Relaxed structures from a DFT study of gaseous Ta(NtBu)F3; name: (tert-butylimido)trifluorotantalum

They can include metastable forms and fragments. An ion may have rearranged or come apart. Learned potentials proposed many of the starting structures.

The neutral form of Ta(NtBu)F3 (4 C, 3 F, 9 H, 1 N and 1 Ta atoms, singlet), relaxed in ωB97X-D3(BJ):
18
pbc="F F F"
Ta 0.403 -2.595 0.574
C 1.13 1.291 0.401
C -0.076 0.487 -0.105
C -1.361 0.949 0.594
C -0.213 0.626 -1.627
N 0.141 -0.909 0.208
H 1.002 2.362 0.179
H 1.242 1.171 1.49
H 2.055 0.942 -0.082
H -2.222 0.355 0.25
H -1.56 2.011 0.377
H -1.272 0.827 1.685
H 0.699 0.27 -2.13
H -1.064 0.031 -1.993
H -0.378 1.679 -1.906
F 0.453 -3.55 -1.053
F -1.026 -3.195 1.649
F 2.045 -2.753 1.492

The cation of Ta(NtBu)F3 (4 C, 3 F, 9 H, 1 N and 1 Ta atoms, charge +1, doublet), relaxed in ωB97X-D3(BJ):
18
pbc="F F F"
Ta 0.311 -2.687 -0.382
C 1.287 1.168 0.588
C 0.033 0.521 -0.014
C -1.128 0.505 1.085
C -0.479 1.225 -1.277
N 0.204 -0.848 -0.218
H 1.072 2.216 0.843
H 1.61 0.643 1.499
H 2.106 1.153 -0.146
H -2.04 0.04 0.688
H -1.317 1.569 1.295
H -0.795 0.002 2.002
H 0.298 1.211 -2.056
H -1.386 0.74 -1.665
H -0.712 2.274 -1.043
F -1.356 -3.303 -0.844
F 0.698 -3.379 1.275
F 1.596 -3.051 -1.631

The anion of Ta(NtBu)F3 (4 C, 3 F, 9 H, 1 N and 1 Ta atoms, charge -1, doublet), relaxed in ωB97X-D3(BJ):
18
pbc="F F F"
Ta 0.368 -2.608 0.559
C 1.111 1.164 0.387
C -0.163 0.479 -0.14
C -1.392 1.071 0.576
C -0.286 0.729 -1.655
N -0.1 -0.928 0.108
H 1.094 2.256 0.211
H 1.214 0.981 1.469
H 1.997 0.74 -0.112
H -2.307 0.577 0.212
H -1.481 2.159 0.406
H -1.318 0.883 1.659
H 0.585 0.3 -2.176
H -1.188 0.229 -2.043
H -0.347 1.808 -1.889
F 0.777 -3.459 -1.14
F -0.551 -2.928 2.241
F 1.986 -3.455 1.327
